Relaxed structures from a DFT study of these cases:
- bis(cyclopentadienyl)dimethylhafnium adsorbed on a full inhibitor layer of butylphosphonic acid (bound by BuPO3H2 + OH* → PC4H10O3* + H2O; 3.4 per nm²) on amorphous SiO2 with 4.1 OH per nm²
- the reaction [C4H9O3P]H* + HfCp2Me2 → [C4H9O3P]Hf(C5H5)2Me* + CH4 (HfCp2Me2 = bis(cyclopentadienyl)dimethylhafnium) at a full inhibitor layer of butylphosphonic acid (bound by BuPO3H2 + OH* → PC4H10O3* + H2O; 3.4 per nm²) on amorphous SiO2 with 4.1 OH per nm²
- the reaction O-H* + HfCp2Me2 → O-Hf(C5H5)2Me* + CH4 (HfCp2Me2 = bis(cyclopentadienyl)dimethylhafnium) at a full inhibitor layer of butylphosphonic acid (bound by BuPO3H2 + OH* → PC4H10O3* + H2O; 3.4 per nm²) on amorphous SiO2 with 4.1 OH per nm²
- bis(cyclopentadienyl)dimethylhafnium adsorbed on a full inhibitor layer of butylphosphonic acid (bound by BuPO3H2 + OH* → PC4H10O3* + H2O; 3.4 per nm²), less one molecule per cell, on amorphous SiO2 with 4.1 OH per nm²
- the reaction [C4H9O3P]H* + HfCp2Me2 → [C4H9O3P]Hf(C5H5)2Me* + CH4 (HfCp2Me2 = bis(cyclopentadienyl)dimethylhafnium) at a full inhibitor layer of butylphosphonic acid (bound by BuPO3H2 + OH* → PC4H10O3* + H2O; 3.4 per nm²), less one molecule per cell, on amorphous SiO2 with 4.1 OH per nm²
- the reaction O-H* + HfCp2Me2 → O-Hf(C5H5)2Me* + CH4 (HfCp2Me2 = bis(cyclopentadienyl)dimethylhafnium) at a full inhibitor layer of butylphosphonic acid (bound by BuPO3H2 + OH* → PC4H10O3* + H2O; 3.4 per nm²), less one molecule per cell, on amorphous SiO2 with 4.1 OH per nm²

They can include metastable forms and reference structures, such as a clean host or a free molecule. Learned potentials proposed many of the starting structures, and made any amorphous part.

A slab (C32H73HfO70P5Si29), relaxed in r2SCAN+rVV10 with the first 34 atoms held:
210
Lattice="12.0481 0 0 -0.1842 12.0409 0 0 0 32.5" pbc="T T F"
H 6.495 8.504 6
H 1.397 2.37 6.221
H 5.891 4.253 6.189
H 11.44 11.547 6.236
O 0.269 11.591 6.618
O 0.771 2.226 6.933
O 8.161 3.645 7.092
H 10.633 4.226 7.212
Si 6.606 3.958 7.436
Si 6.571 8.685 7.449
Si 0.771 0.764 7.654
O 7.192 10.182 7.744
H 2.94 4.14 7.884
Si 9.444 3.98 8.027
O 5.941 2.668 8.148
O 7.549 7.546 8.092
O 5.076 8.57 8.086
O 2.237 0.405 8.21
O 6.488 5.182 8.481
O 9.145 0.083 8.704
O 11.695 0.874 8.784
O 9.067 5.368 8.81
O 3.884 10.753 8.875
O 9.703 2.679 8.951
Si 7.654 6.183 8.968
Si 7.948 10.878 9.001
Si 3.326 0.06 9.347
Si 10.2 1.178 9.301
Si 4.285 9.267 9.312
O 8.806 9.659 9.647
O 2.968 8.441 9.835
O 6.863 11.426 10.101
O 5.329 9.28 10.562
O 2.308 11.819 10.685
Si 2.989 4.293 9.331
O 2.992 5.89 9.457
O 4.473 1.161 9.662
Si 5.352 2.521 9.66
O 4.358 3.74 9.991
O 1.771 3.605 10.153
O 7.302 6.478 10.508
Si 2.848 7.021 10.569
O 6.526 2.655 10.784
O 10.306 1.08 10.908
Si 9.186 9.493 11.223
O 1.404 6.804 11.278
O 10.645 10.08 11.504
O 11.719 3.214 11.585
O 4.141 7.021 11.559
Si 1.283 3.303 11.675
O 9.019 7.976 11.745
Si 7.082 11.476 11.715
O 9.031 3.143 11.821
Si 4.989 8.375 11.903
Si 10.438 2.309 11.975
Si 7.576 2.446 12
Si 7.687 7.068 11.951
Si 2.006 0.312 12.125
O 7.873 0.868 12.083
O 8.154 10.357 12.107
O 2.013 1.942 12.209
O 0.303 11.895 12.32
O 6.423 7.939 12.526
O 1.653 4.578 12.639
Si 1.121 6.112 12.721
O 5.849 11.257 12.747
O 3.981 9.23 12.837
Si 11.419 10.678 12.789
O 8.048 5.863 12.952
O 0.309 9.425 13.216
O 2.726 11.6 13.249
O 11.623 6.153 13.258
O 10.72 1.763 13.453
O 6.978 2.834 13.473
H 5.522 4.471 13.49
O 5.282 5.384 13.719
O 1.856 7.151 13.746
Si 3.345 10.255 13.915
O 10.446 11.27 13.953
Si 1.089 8.499 14.281
Si 5.891 11.334 14.388
Si 8.46 5.585 14.486
Si 10.232 0.699 14.585
H 4.356 7.604 14.622
O 9.144 4.153 14.672
O 8.675 1.08 14.779
Si 7.308 1.925 14.821
Si 11.202 6.545 14.79
O 2.269 9.448 14.833
O 6.127 0.814 14.874
O 9.589 6.729 14.904
O 4.516 10.691 14.924
O 7.112 10.441 14.961
O -0.097 7.929 15.245
P 5.536 5.689 15.254
O 7.121 5.803 15.409
C 4.879 7.33 15.539
H 1.412 11.731 15.486
H 9.515 3.968 15.593
H 8.852 8.199 15.636
H 5.718 8.019 15.662
O 11.733 5.393 15.784
O 11.017 1.041 15.964
O 7.162 2.842 16.141
O 4.925 4.685 16.139
O 8.135 8.546 16.194
H 0.113 10.798 16.243
P 7.93 10.109 16.296
O 9.156 10.915 16.393
C 0.899 11.533 16.431
O 1.139 2.205 16.508
H 3.057 6.725 16.523
C 3.895 7.404 16.715
H 3.485 8.418 16.72
H 3.712 11.907 16.779
P 0.273 1.022 16.85
H 4.74 3.298 16.915
O 10.143 3.912 17.044
H 0.889 3.269 17.177
P 11.33 4.803 17.217
H 11.034 9.093 17.168
H 2.183 10.033 17.268
O 5.009 2.494 17.434
H 5.862 9.733 17.389
C 1.87 11.054 17.505
P 6.572 2.497 17.597
C 6.808 10.203 17.676
C 3.092 11.941 17.676
H 2.973 0.944 17.761
O 0.573 4.181 17.751
H 10.124 6.735 17.86
H 6.622 11.267 17.857
H 6.587 4.815 17.99
O 7.062 1.221 18.135
H 4.849 6.081 18.116
C 4.47 7.104 18.094
H 11.842 6.876 18.236
C 11.091 9.418 18.203
H 10.965 10.496 18.243
O 11.93 0.986 18.335
C 10.985 6.2 18.277
H 5.323 7.763 18.291
C 7.005 3.961 18.529
H 8.092 4.068 18.497
H 1.334 10.994 18.455
H 0.001 9.136 18.635
H 7.526 8.459 18.738
H 9.556 2.588 18.83
H 10.293 8.946 18.768
H 4.226 10.477 18.773
C 7.412 9.534 18.92
C 3.902 11.513 18.885
H 4.973 0.092 19.021
H 2.584 6.582 19.018
H 9.025 12.021 19.034
H 8.422 9.923 19.076
C 3.417 7.273 19.183
H 3.012 8.289 19.192
H 2.746 1.769 19.492
H 9.852 5.073 19.714
C 10.697 5.768 19.716
C 9.57 2.034 19.757
H 3.301 11.557 19.797
C 9.407 0.636 19.868
H 5.399 3.704 19.95
H 1.187 3.891 19.856
C 6.477 3.906 19.96
H 11.557 5.212 20.103
H 5.586 9.391 20.062
H 6.226 6.027 20.193
H 3.827 7.067 20.174
C 6.609 9.757 20.195
H 9.494 7.451 20.3
Hf 11.794 1.149 20.38
C 2.139 1.954 20.364
H 6.53 10.833 20.385
H 6.946 3.071 20.49
C 1.317 3.091 20.566
H 11.207 7.665 20.597
H 11.214 10.361 20.603
H 0.901 10.681 20.617
C 6.736 5.206 20.711
H 7.805 5.44 20.663
C 10.394 6.934 20.65
C 9.854 2.544 21.042
C -0.069 11.042 20.975
C 9.585 0.281 21.222
H 7.261 7.969 21.236
H 10.026 3.578 21.291
C 7.241 9.051 21.388
C 2.026 1.13 21.501
H 8.275 9.374 21.536
H 9.352 11.328 21.633
H 2.519 0.185 21.658
C 0.714 2.97 21.837
C 9.875 1.456 21.952
C 10.204 6.493 22.095
H -0.053 10.945 22.067
H 5.212 4.936 22.227
C 6.283 5.144 22.163
H 9.387 5.774 22.194
H 0.041 3.68 22.291
H 6.693 9.25 22.31
C 1.133 1.748 22.407
H 11.113 6.025 22.482
H 6.805 4.347 22.698
H 6.474 6.083 22.687
H 9.972 7.343 22.74
H 10.068 1.517 23.013
H 0.831 1.354 23.366

A slab (C31H69HfO70P5Si29), relaxed in r2SCAN+rVV10 with the first 34 atoms held:
205
Lattice="12.0481 0 0 -0.1842 12.0409 0 0 0 32.5" pbc="T T F"
H 6.495 8.504 6
H 1.397 2.37 6.221
H 5.891 4.253 6.189
H 11.44 11.547 6.236
O 0.269 11.591 6.618
O 0.771 2.226 6.933
O 8.161 3.645 7.092
H 10.633 4.226 7.212
Si 6.606 3.958 7.436
Si 6.571 8.685 7.449
Si 0.771 0.764 7.654
O 7.192 10.182 7.744
H 2.94 4.14 7.884
Si 9.444 3.98 8.027
O 5.941 2.668 8.148
O 7.549 7.546 8.092
O 5.076 8.57 8.086
O 2.237 0.405 8.21
O 6.488 5.182 8.481
O 9.145 0.083 8.704
O 11.695 0.874 8.784
O 9.067 5.368 8.81
O 3.884 10.753 8.875
O 9.703 2.679 8.951
Si 7.654 6.183 8.968
Si 7.948 10.878 9.001
Si 3.326 0.06 9.347
Si 10.2 1.178 9.301
Si 4.285 9.267 9.312
O 8.806 9.659 9.647
O 2.968 8.441 9.835
O 6.863 11.426 10.101
O 5.329 9.28 10.562
O 2.308 11.819 10.685
Si 2.986 4.294 9.33
O 2.991 5.89 9.451
O 4.472 1.162 9.661
Si 5.349 2.522 9.657
O 4.355 3.741 9.99
O 1.769 3.606 10.155
O 7.31 6.472 10.513
Si 2.853 7.02 10.565
O 6.522 2.659 10.779
O 10.305 1.084 10.908
Si 9.193 9.491 11.221
O 1.41 6.806 11.276
O 4.149 7.016 11.55
O 10.658 10.069 11.497
O 11.717 3.219 11.585
Si 1.281 3.304 11.676
O 9.02 7.975 11.746
Si 7.088 11.474 11.713
O 9.023 3.151 11.809
Si 4.989 8.373 11.902
Si 10.43 2.319 11.968
Si 7.571 2.451 11.995
Si 7.691 7.064 11.956
Si 2.008 0.307 12.129
O 7.866 0.872 12.081
O 8.17 10.365 12.103
O 2.006 1.94 12.21
O 0.307 11.884 12.327
O 6.425 7.938 12.524
O 1.653 4.581 12.639
Si 1.125 6.118 12.718
O 5.857 11.236 12.741
O 3.967 9.218 12.833
Si 11.411 10.675 12.792
O 8.061 5.865 12.964
O 11.623 6.165 13.242
O 0.28 9.421 13.257
O 2.73 11.596 13.253
O 10.694 1.781 13.452
O 6.972 2.843 13.466
H 5.497 4.491 13.457
O 5.28 5.408 13.694
O 1.854 7.159 13.747
Si 3.344 10.247 13.917
O 10.419 11.284 13.928
Si 1.08 8.496 14.307
Si 5.897 11.327 14.382
Si 8.456 5.565 14.5
Si 10.2 0.704 14.565
H 4.346 7.611 14.635
O 9.12 4.122 14.701
O 6.091 0.817 14.838
O 8.639 1.059 14.774
Si 7.278 1.92 14.81
Si 11.223 6.513 14.789
O 2.262 9.457 14.847
O 9.609 6.68 14.932
O 4.536 10.658 14.914
O 7.146 10.483 14.965
P 5.521 5.682 15.238
O -0.086 7.893 15.279
O 7.106 5.787 15.407
H 9.496 3.976 15.623
C 4.86 7.318 15.552
H 8.842 8.12 15.627
O 11.79 5.318 15.721
H 5.695 8.005 15.7
H 0.931 11.275 15.705
O 10.954 1.052 15.954
O 7.116 2.817 16.141
O 4.898 4.658 16.092
O 8.069 8.482 16.094
P 7.969 10.049 16.263
O 9.258 10.752 16.368
H 3.053 6.645 16.516
C 3.863 7.354 16.72
H 3.417 8.353 16.734
H 11.638 10.617 16.654
C 0.482 11.25 16.702
H 3.319 11.203 16.713
O 1.098 1.922 16.803
H 4.651 3.247 16.865
P 0.058 0.855 17.011
O 10.133 4.035 17.111
P 11.401 4.818 17.195
H 0.839 3.11 17.293
O 4.92 2.442 17.376
H 5.934 9.711 17.427
H 2.896 0.486 17.641
P 6.479 2.465 17.577
H 1.622 9.669 17.6
O 0.599 4.103 17.726
H 10.445 6.923 17.726
C 6.894 10.178 17.67
C 1.489 10.749 17.736
C 2.842 11.443 17.662
H 6.717 11.246 17.839
H 6.488 4.781 17.946
O 6.962 1.188 18.122
H 4.958 6.092 18.073
H 0.125 6.88 18.087
C 4.447 7.055 18.096
C 11.24 6.313 18.172
H 5.203 7.808 18.348
O 11.508 0.888 18.425
C 6.901 3.938 18.502
H 7.987 4.047 18.462
H 7.649 8.447 18.728
H 1.06 10.872 18.736
H 4.005 9.979 18.753
C 3.765 11.045 18.8
H 4.697 11.61 18.768
C 7.544 9.525 18.897
H 9.412 2.708 18.951
H 2.653 6.21 18.957
H 8.562 9.917 19.009
C 3.365 7.013 19.169
H 2.81 7.954 19.213
H 2.388 1.347 19.306
H 8.656 0.221 19.452
C 10.91 6.02 19.634
H 9.985 5.435 19.679
H 3.303 11.226 19.773
C 9.396 2.245 19.926
H 5.292 3.827 19.937
C 6.384 3.923 19.938
H 1.189 3.629 19.957
H 9.951 7.898 20.037
H 11.701 5.395 20.065
H 5.76 9.361 20.095
C 9.027 0.91 20.193
C 1.905 1.545 20.249
H 6.384 6.062 20.166
H 3.791 6.83 20.158
C 6.775 9.762 20.192
H 11.668 7.892 20.371
H 10.456 10.439 20.398
H 6.661 10.839 20.355
Hf 11.491 1.073 20.462
H 6.775 3.044 20.461
C 10.758 7.289 20.46
C 1.271 2.765 20.599
H 0.161 10.403 20.594
C 6.784 5.186 20.691
H 7.876 5.285 20.659
C 11.297 10.909 20.92
C 9.87 2.816 21.129
H 7.547 8.032 21.246
C 1.778 0.662 21.339
H 10.235 3.823 21.255
C 7.468 9.114 21.382
H 1.956 11.69 21.39
H 8.485 9.497 21.501
C 9.262 0.654 21.562
C 0.782 2.636 21.918
C 10.473 7 21.926
H 9.548 6.43 22.045
H 11.179 10.684 21.986
C 9.789 1.827 22.144
C 6.312 5.181 22.138
H 8.901 11.761 22.072
H 5.224 5.095 22.192
H 6.927 9.295 22.313
C 1.069 1.329 22.368
H 11.285 6.419 22.373
H 0.256 3.394 22.476
H 10.371 7.923 22.499
H 6.737 4.333 22.68
H 6.602 6.095 22.661
H 10.077 1.951 23.177
H 0.803 0.91 23.327

A slab (C28H64HfO68P4Si29), relaxed in r2SCAN+rVV10 with the first 34 atoms held:
194
Lattice="12.0481 0 0 -0.1842 12.0409 0 0 0 32.5" pbc="T T F"
H 6.495 8.504 6
H 1.397 2.37 6.221
H 5.891 4.253 6.189
H 11.44 11.547 6.236
O 0.269 11.591 6.618
O 0.771 2.226 6.933
O 8.161 3.645 7.092
H 10.633 4.226 7.212
Si 6.606 3.958 7.436
Si 6.571 8.685 7.449
Si 0.771 0.764 7.654
O 7.192 10.182 7.744
H 2.94 4.14 7.884
Si 9.444 3.98 8.027
O 5.941 2.668 8.148
O 7.549 7.546 8.092
O 5.076 8.57 8.086
O 2.237 0.405 8.21
O 6.488 5.182 8.481
O 9.145 0.083 8.704
O 11.695 0.874 8.784
O 9.067 5.368 8.81
O 3.884 10.753 8.875
O 9.703 2.679 8.951
Si 7.654 6.183 8.968
Si 7.948 10.878 9.001
Si 3.326 0.06 9.347
Si 10.2 1.178 9.301
Si 4.285 9.267 9.312
O 8.806 9.659 9.647
O 2.968 8.441 9.835
O 6.863 11.426 10.101
O 5.329 9.28 10.562
O 2.308 11.819 10.685
Si 3 4.298 9.33
O 2.99 5.892 9.466
O 4.471 1.166 9.661
Si 5.354 2.523 9.661
O 4.373 3.752 9.985
O 1.796 3.588 10.151
O 7.321 6.456 10.522
Si 2.852 7.024 10.579
O 6.526 2.652 10.788
O 10.329 1.098 10.904
Si 9.188 9.482 11.218
O 1.418 6.807 11.307
O 10.674 10.014 11.479
O 11.728 3.276 11.551
O 4.143 7.027 11.572
Si 1.297 3.311 11.672
Si 7.083 11.492 11.705
O 9.037 3.166 11.796
O 9.006 7.976 11.751
Si 10.457 2.359 11.928
Si 4.978 8.39 11.917
Si 7.59 2.453 11.991
Si 7.679 7.065 11.969
Si 2.006 0.29 12.135
O 7.907 0.877 12.059
O 8.174 10.379 12.106
O 1.965 1.922 12.216
O 0.315 11.823 12.336
O 6.415 7.945 12.52
O 1.7 4.572 12.639
O 5.832 11.302 12.707
Si 1.181 6.113 12.759
Si 11.436 10.595 12.775
O 3.986 9.237 12.873
O 8.025 5.913 13.031
O 11.706 6.134 13.338
O 0.287 9.354 13.282
O 2.737 11.602 13.26
O 10.783 1.788 13.394
O 7.029 2.813 13.488
O 1.933 7.163 13.767
O 10.384 11.209 13.874
H 5.737 4.275 13.974
Si 3.363 10.272 13.958
O 5.29 5.096 14.244
Si 1.14 8.48 14.347
Si 10.292 0.683 14.447
H 7.966 10.347 14.403
Si 5.933 11.302 14.365
Si 8.551 5.629 14.537
O 9.182 4.154 14.609
O 8.736 0.987 14.723
Si 7.382 1.865 14.8
O 6.188 0.789 14.859
Si 11.295 6.501 14.883
H 5.534 7.889 14.896
O 2.274 9.492 14.891
O 7.126 10.347 14.872
O 4.55 10.716 14.941
O 9.698 6.718 14.963
H 3.99 7.176 15.368
O 0.027 7.864 15.36
H 9.483 3.996 15.559
O 7.305 5.846 15.574
P 5.729 5.666 15.659
C 5.033 7.305 15.673
O 11.145 0.868 15.812
O 11.845 5.302 15.838
O 7.349 2.757 16.154
H 7.184 8.496 16.555
H 11.668 10.336 16.617
O 5.324 4.853 16.824
H 4.514 8.933 16.929
C 5.124 8.031 17.022
O 9.906 4.221 17.055
P 11.307 4.695 17.218
H 0.879 11.422 17.21
P 10.959 0.337 17.316
H 5.133 3.301 17.346
C 6.553 8.418 17.443
C -0.115 11.02 17.43
O 9.382 11.692 17.379
H 8.724 0.19 17.583
P 6.926 2.238 17.616
O 5.369 2.376 17.644
O 0.284 3.6 17.587
O 7.357 0.831 17.835
H 4.657 7.411 17.793
H 11.89 2.706 17.857
H 6.529 9.428 17.862
H 10.978 6.914 17.99
H 7.201 6.441 18.076
O 11.177 1.467 18.254
H 7.555 4.392 18.338
C 11.478 6.027 18.396
C 7.188 7.466 18.449
H 0.498 6.263 18.465
H 0.419 9.342 18.646
H 8.222 7.753 18.662
C 7.624 3.395 18.776
C -0.126 10.284 18.775
H 8.687 3.159 18.86
H 10.892 10.014 19.034
H 7.934 10.144 19.244
H 5.697 11.719 19.211
H 6.64 7.466 19.396
H 4.881 9.178 19.55
H 9.822 5.541 19.677
H 1.54 11.312 19.672
C 10.904 5.674 19.768
C 0.5 11.07 19.923
H 5.863 3.605 20.008
H -0.023 12.022 20.04
C 6.916 3.337 20.132
H 11.31 4.714 20.104
C 5.135 11.333 20.05
C 4.709 9.997 20.231
C 8.221 10.339 20.265
H 8.279 0.514 20.366
H 10.854 7.719 20.429
H 6.93 2.312 20.519
H 7.548 5.29 20.761
C 11.214 6.752 20.798
H 0.253 6.849 20.89
C 8.305 11.621 20.864
H 8.592 8.31 21.1
H 0.992 9.345 21.139
C 4.917 0.028 21.187
C 7.563 4.265 21.153
C 8.591 9.381 21.234
C 0.451 10.29 21.228
H 8.618 3.995 21.268
H 5.105 1.077 21.364
C 4.018 9.917 21.466
H 11.467 10.065 21.506
H 6.042 7.564 21.881
H 3.577 9.027 21.886
Hf 6.429 10.402 22.003
H 0.907 10.855 22.042
H 9.517 6.376 22.101
C 4.034 11.196 22.056
C 10.605 6.464 22.162
C 8.731 11.449 22.2
H 5.816 4.51 22.412
C 8.895 10.066 22.432
C 6.864 4.218 22.503
H 10.985 5.525 22.573
C 6.202 8.275 22.701
H 9.056 0.192 22.928
H 6.896 3.21 22.924
H 10.835 7.259 22.873
H 3.608 11.464 23.009
H 7.331 4.897 23.219
H 7.08 7.93 23.256
H 5.335 8.183 23.366
H 9.168 9.609 23.371
H 6.454 0.416 23.983
C 6.324 11.362 24.027
H 5.429 11.027 24.561
H 7.19 11.11 24.645

A slab (C28H64HfO68P4Si29), relaxed in r2SCAN+rVV10 with the first 34 atoms held:
194
Lattice="12.0481 0 0 -0.1842 12.0409 0 0 0 32.5" pbc="T T F"
H 6.495 8.504 6
H 1.397 2.37 6.221
H 5.891 4.253 6.189
H 11.44 11.547 6.236
O 0.269 11.591 6.618
O 0.771 2.226 6.933
O 8.161 3.645 7.092
H 10.633 4.226 7.212
Si 6.606 3.958 7.436
Si 6.571 8.685 7.449
Si 0.771 0.764 7.654
O 7.192 10.182 7.744
H 2.94 4.14 7.884
Si 9.444 3.98 8.027
O 5.941 2.668 8.148
O 7.549 7.546 8.092
O 5.076 8.57 8.086
O 2.237 0.405 8.21
O 6.488 5.182 8.481
O 9.145 0.083 8.704
O 11.695 0.874 8.784
O 9.067 5.368 8.81
O 3.884 10.753 8.875
O 9.703 2.679 8.951
Si 7.654 6.183 8.968
Si 7.948 10.878 9.001
Si 3.326 0.06 9.347
Si 10.2 1.178 9.301
Si 4.285 9.267 9.312
O 8.806 9.659 9.647
O 2.968 8.441 9.835
O 6.863 11.426 10.101
O 5.329 9.28 10.562
O 2.308 11.819 10.685
Si 2.997 4.294 9.331
O 2.992 5.889 9.468
O 4.47 1.165 9.662
Si 5.355 2.522 9.66
O 4.366 3.746 9.986
O 1.788 3.593 10.157
O 7.326 6.462 10.52
Si 2.866 7.024 10.578
O 6.531 2.661 10.776
O 10.34 1.102 10.905
Si 9.195 9.488 11.218
O 1.43 6.813 11.308
O 10.68 10.025 11.485
O 11.732 3.268 11.586
O 4.157 7.021 11.572
Si 1.301 3.305 11.68
O 9.023 7.979 11.747
Si 7.093 11.499 11.705
O 9.036 3.176 11.795
Si 10.446 2.359 11.936
Si 4.992 8.389 11.92
O 7.919 0.887 12.023
Si 7.584 2.463 11.989
Si 7.687 7.079 11.962
Si 2.013 0.287 12.138
O 8.184 10.386 12.108
O 1.977 1.921 12.223
O 0.32 11.831 12.36
O 6.44 7.977 12.504
O 1.708 4.573 12.646
Si 1.179 6.111 12.748
O 5.852 11.31 12.723
Si 11.436 10.602 12.786
O 3.981 9.229 12.861
O 8.01 5.924 13.027
O 11.7 6.154 13.307
O 0.292 9.355 13.286
O 2.75 11.591 13.253
O 10.737 1.784 13.413
O 7.019 2.811 13.472
O 1.941 7.14 13.779
O 10.38 11.208 13.891
Si 3.37 10.258 13.951
Si 1.144 8.472 14.344
Si 10.202 0.675 14.439
Si 5.924 11.319 14.38
Si 8.525 5.651 14.531
H 7.969 10.392 14.492
O 9.138 4.172 14.643
O 8.637 0.947 14.671
H 4.131 6.293 14.744
O 5.055 6.576 14.732
Si 7.315 1.886 14.788
O 6.115 0.81 14.875
Si 11.293 6.503 14.857
O 9.702 6.722 14.941
O 2.285 9.472 14.887
O 7.113 10.375 14.93
O 4.553 10.687 14.939
O 0.026 7.861 15.354
H 9.449 4.043 15.587
O 7.294 5.915 15.564
H 1.564 11.893 15.595
O 11.883 5.297 15.784
O 10.925 0.885 15.871
H 3.571 1.535 15.929
P 5.849 6.235 16.073
O 7.347 2.763 16.159
H 6.509 8.487 16.301
H 1.143 1.284 16.39
C 1.803 0.427 16.526
H 3.996 8.403 16.679
H 11.628 10.409 16.685
C 3.205 0.949 16.773
O 5.215 5.143 16.843
H 3.922 0.147 16.951
C 6.033 7.762 16.971
O 9.924 4.383 17.085
P 11.374 4.69 17.174
P 10.737 0.363 17.366
O 0.249 3.466 17.396
H 5.268 3.629 17.42
H 5.24 10.396 17.445
C 4.707 8.309 17.507
C 11.743 11.085 17.54
O 9.168 11.716 17.467
H 8.475 0.216 17.611
H 3.213 1.598 17.649
P 6.934 2.309 17.641
H 1.779 6.043 17.717
C 1.131 11.6 17.68
O 7.16 0.847 17.834
O 5.432 2.703 17.767
H 11.784 2.656 17.775
H 6.738 7.556 17.783
H 1.794 10.735 17.782
H 11.276 6.862 18.035
H 4.281 7.592 18.215
C 4.862 9.674 18.175
O 10.978 1.506 18.292
H 7.825 4.353 18.425
C 11.758 5.945 18.389
H 11.446 10.527 18.432
H 3.869 10.027 18.469
H 1.396 0.126 18.612
C 1.21 6.156 18.648
H 8.904 3.003 18.708
C 7.86 3.317 18.774
H 1.366 7.191 18.973
H 3.836 5.28 19.054
H 6.805 9.441 19.117
H 9.373 9.385 19.076
H 11.237 5.674 19.313
H 1.601 4.18 19.399
C 5.774 9.674 19.392
C 1.77 5.214 19.709
H -0.116 8.913 19.784
H 5.78 10.657 19.863
H 8.137 11.503 19.89
C 3.254 5.439 19.965
C 9.708 8.869 19.965
H 5.446 8.938 20.134
C 7.34 3.194 20.209
H 6.312 3.567 20.267
H 3.443 6.459 20.311
C 11.051 8.612 20.329
H 7.313 2.141 20.508
H 10.354 1.043 20.592
H 1.204 5.359 20.637
H 0.247 11.463 20.591
H 3.631 4.754 20.727
H 8.271 5.018 20.874
C 8.444 11.722 20.9
H 7.799 8.346 20.993
C 8.877 8.322 20.979
H 9.25 3.581 21.107
C 8.227 3.966 21.18
C 9.69 0.534 21.275
C 11.05 7.92 21.558
C 0.112 11.08 21.608
H 0.888 10.323 21.771
C 9.708 7.736 21.958
Hf 10.119 10.241 22.011
H 11.926 7.624 22.117
H 6.988 10.565 22.136
C 7.837 11.23 22.085
H 0.315 11.918 22.282
C 7.739 3.857 22.617
C 9.74 0.57 22.688
H 6.729 4.262 22.721
H 7.713 2.812 22.936
H 9.378 7.261 22.869
C 8.522 11.79 23.189
H 10.464 1.106 23.281
H 8.39 4.399 23.305
C 10.466 9.731 24.165
H 8.31 11.602 24.229
H 11.275 9 24.269
H 9.594 9.311 24.678
H 10.755 10.629 24.721
